Relaxed point defects in Ni3Ga2Ge (P212121)

Each is one defect in a periodic cell, named by the atoms that it adds and removes. Nearby atoms may have rearranged, and its site needn't be the most stable one. Unless it was free, the lattice is the bulk crystal's, which may come from another functional.

One interstitial C atom (CGa8Ge4Ni12), relaxed in r2SCAN with the lattice free:
25
Lattice="0.476 -0.4094 14.8071 -0.4584 -4.1429 -14.6694 3.6739 0.8011 -29.453" pbc="T T T"
Ge 2.331 -3.101 -27.293
Ga 3.415 -0.221 -25.103
Ni 2.414 -2.449 -24.963
Ga 2.553 -3.341 -22.636
Ni 3.495 -1.126 -22.556
Ni 2.406 -2.435 -20.253
Ge 3.318 -0.224 -20.332
Ga 2.334 -3.302 -17.963
Ni 3.284 -1.088 -17.939
Ga 3.047 -0.113 -15.684
Ni 2.167 -2.365 -15.607
C 1.575 -2.53 -13.809
Ni 2.852 -1.174 -13.523
Ni 1.636 -0.547 -11.143
Ga 0.585 -2.841 -11.022
Ni 0.67 -3.831 -8.774
Ge 1.59 -1.468 -8.775
Ni 1.62 -0.578 -6.549
Ga 0.67 -2.914 -6.433
Ni 0.463 -3.781 -4.152
Ga 1.427 -1.45 -4.13
Ni 1.32 -0.437 -1.939
Ge 0.445 -2.74 -1.777
Ni 0.374 -3.628 0.475
Ga 0.979 -1.179 1.522
